Relaxed structures from a DFT study of Ni substituting for Al at the Σ7 (321)[-111] symmetric tilt grain boundary in CsCl-type NiAl

They can include metastable forms and reference structures, such as a clean host or a free molecule. Learned potentials proposed many of the starting structures, and made any amorphous part.

A bicrystal and its third vector (Al101Ni103), relaxed in r2SCAN:
204
Lattice="8.267 -6.1864 0.005 6.6136 6.1864 0.0074 0.0221 0.0082 26.4505" pbc="T T T"
Ni 4.886 -1.068 0.615
Ni 9.847 -1.065 0.629
Al 2.411 -1.023 0.618
Al 7.372 -1.023 0.619
Al 12.333 -1.019 0.632
Ni 6.54 5.119 0.626
Al 7.393 -4.944 1.095
Al 4.088 1.239 1.086
Al 9.048 1.241 1.09
Ni 1.605 1.286 1.193
Ni 6.565 1.284 1.196
Ni 11.525 1.287 1.203
Ni 6.43 -2.779 2.073
Ni 11.388 -2.783 2.076
Al 3.995 -2.746 2.136
Al 8.953 -2.746 2.135
Al 5.648 3.441 2.141
Ni 8.083 3.407 2.078
Al 0.763 -0.501 2.795
Ni 3.259 -0.474 2.771
Al 5.724 -0.503 2.794
Ni 8.219 -0.476 2.774
Al 10.683 -0.502 2.806
Ni 13.179 -0.474 2.79
Ni 8.142 -4.51 3.53
Ni 4.833 1.673 3.527
Ni 9.792 1.674 3.531
Al 2.366 1.669 3.557
Al 7.326 1.669 3.56
Al 12.288 1.671 3.566
Al 7.341 -2.29 4.321
Al 12.3 -2.292 4.326
Al 8.994 3.898 4.325
Ni 4.877 -2.296 4.364
Ni 9.839 -2.3 4.368
Ni 6.527 3.891 4.366
Ni 1.574 -0.082 5.071
Al 4.049 -0.082 5.084
Ni 6.534 -0.089 5.071
Al 9.009 -0.084 5.088
Ni 11.493 -0.09 5.08
Al 13.971 -0.079 5.105
Ni 6.525 -4.055 5.867
Al 8.999 -4.071 5.878
Ni 3.213 2.125 5.859
Al 5.691 2.111 5.859
Ni 8.174 2.126 5.863
Al 10.65 2.109 5.861
Ni 3.247 -1.866 6.607
Ni 8.199 -1.865 6.612
Al 10.67 -1.853 6.645
Al 5.717 -1.845 6.647
Ni 4.896 4.313 6.612
Al 7.368 4.341 6.637
Al 12.282 0.351 7.349
Ni 8.134 -5.835 7.404
Ni 4.821 0.35 7.391
Ni 9.784 0.338 7.403
Al 2.362 0.359 7.359
Al 7.318 0.353 7.355
Al 9.002 2.563 8.149
Ni 4.865 -3.592 8.168
Al 7.352 -3.616 8.162
Ni 9.827 -3.577 8.214
Al 4.036 2.56 8.152
Ni 6.52 2.606 8.183
Ni 11.559 -1.431 8.918
Ni 8.252 4.765 8.913
Al 4.09 -1.391 8.968
Ni 6.597 -1.408 8.964
Al 9.04 -1.389 8.977
Al 5.737 4.792 8.974
Al 8.962 -5.448 9.648
Al 10.612 0.734 9.629
Ni 3.119 0.774 9.62
Al 5.642 0.76 9.615
Ni 8.07 0.788 9.6
Ni 13.032 0.762 9.6
Al 5.752 -3.116 10.437
Ni 8.243 -3.14 10.445
Ni 4.905 3.034 10.414
Ni 9.879 3.041 10.413
Al 10.692 -3.053 10.517
Al 7.386 3.118 10.475
Al 2.475 -1.011 11.392
Al 12.406 -1.012 11.42
Ni 5.046 -0.984 11.52
Al 7.493 -1.019 11.473
Al 7.377 -4.979 11.716
Ni 6.544 1.238 11.713
Al 9.039 1.202 11.718
Ni 1.601 1.251 11.744
Ni 11.512 1.253 11.725
Al 4.062 1.196 11.754
Ni 6.704 5.232 11.829
Ni 10.014 -0.971 11.928
Ni 6.586 -2.957 12.743
Al 4.093 -2.89 12.724
Ni 11.591 -2.951 12.812
Al 5.746 3.248 12.751
Ni 8.28 3.226 12.771
Al 9.037 -2.979 12.88
Ni 8.313 -5.17 13.838
Al 12.464 1.035 13.855
Al 2.501 1.146 13.935
Ni 5.035 1.102 13.866
Al 7.511 1.064 13.852
Ni 10.004 1.086 13.852
Al 5.826 -1.199 14.252
Ni 8.281 -1.201 14.349
Al 7.504 4.966 14.298
Al 10.753 -1.268 14.377
Ni 3.365 -1.224 14.427
Ni 13.29 -1.245 14.416
Ni 6.872 -3.382 15.238
Ni 9.326 -3.391 15.268
Ni 8.492 2.815 15.29
Al 10.937 2.787 15.337
Ni 3.6 2.851 15.283
Al 5.978 2.78 15.365
Ni 1.698 0.46 16.036
Al 4.211 0.534 16.024
Ni 6.678 0.487 16.001
Al 9.176 0.528 16.017
Ni 11.633 0.501 16.004
Al 14.149 0.552 16.019
Al 7.628 -1.675 16.702
Ni 5.132 -1.643 16.73
Al 2.627 -1.643 16.774
Ni 10.079 -1.641 16.782
Al 12.551 -1.625 16.786
Ni 6.773 4.539 16.761
Al 2.57 2.325 17.44
Al 5.921 -3.864 17.502
Ni 8.387 -3.868 17.539
Al 7.568 2.312 17.536
Ni 5.065 2.33 17.573
Ni 10.039 2.328 17.565
Al 0.927 0.105 18.322
Ni 3.397 0.131 18.288
Al 5.89 0.111 18.303
Ni 8.358 0.098 18.277
Al 10.848 0.107 18.308
Ni 13.329 0.124 18.288
Ni 6.735 -2.096 19.029
Al 4.254 -2.078 19.058
Al 9.209 -2.086 19.062
Ni 11.68 -2.114 19.064
Al 5.903 4.104 19.078
Ni 8.382 4.08 19.078
Al 7.547 -4.3 19.819
Ni 10.02 -4.282 19.795
Al 4.228 1.881 19.841
Ni 6.699 1.896 19.816
Al 9.191 1.871 19.841
Ni 11.666 1.901 19.804
Al 7.575 -0.332 20.548
Al 2.616 -0.327 20.552
Ni 5.105 -0.311 20.6
Ni 10.069 -0.317 20.621
Al 12.535 -0.331 20.559
Ni 6.76 5.874 20.617
Al 5.906 -2.53 21.337
Ni 8.384 -2.576 21.389
Al 10.863 -2.535 21.359
Ni 5.073 3.61 21.401
Ni 10.038 3.611 21.394
Al 7.554 3.652 21.361
Ni 6.652 -4.732 22.093
Ni 8.302 1.449 22.121
Ni 3.344 1.451 22.122
Al 9.174 -4.764 22.168
Al 5.863 1.417 22.176
Al 10.825 1.419 22.171
Ni 1.873 -0.753 22.804
Ni 6.834 -0.76 22.804
Ni 11.794 -0.756 22.815
Al 4.295 -0.709 22.834
Al 9.254 -0.706 22.836
Al 5.947 5.487 22.847
Ni 5.04 -3.008 23.607
Ni 9.998 -3.007 23.622
Ni 6.69 3.176 23.624
Al 7.523 -3.116 23.687
Al 4.213 3.081 23.693
Al 9.175 3.08 23.691
Al 2.478 1.039 24.626
Al 7.445 1.037 24.625
Al 12.409 1.038 24.616
Ni 3.391 -1.23 24.928
Al 5.879 -1.186 24.926
Ni 8.351 -1.233 24.928
Al 10.839 -1.182 24.939
Ni 13.31 -1.233 24.942
Al 7.531 5.002 24.934
Ni 8.182 -5.224 25.119
Ni 4.879 0.97 25.074
Ni 9.839 0.971 25.079
Ni 6.635 -3.196 25.999
Al 9.167 -3.224 25.975
Ni 3.331 2.992 26.001
Al 5.858 2.959 25.97
Ni 8.29 2.991 26.002
Al 10.819 2.959 25.968
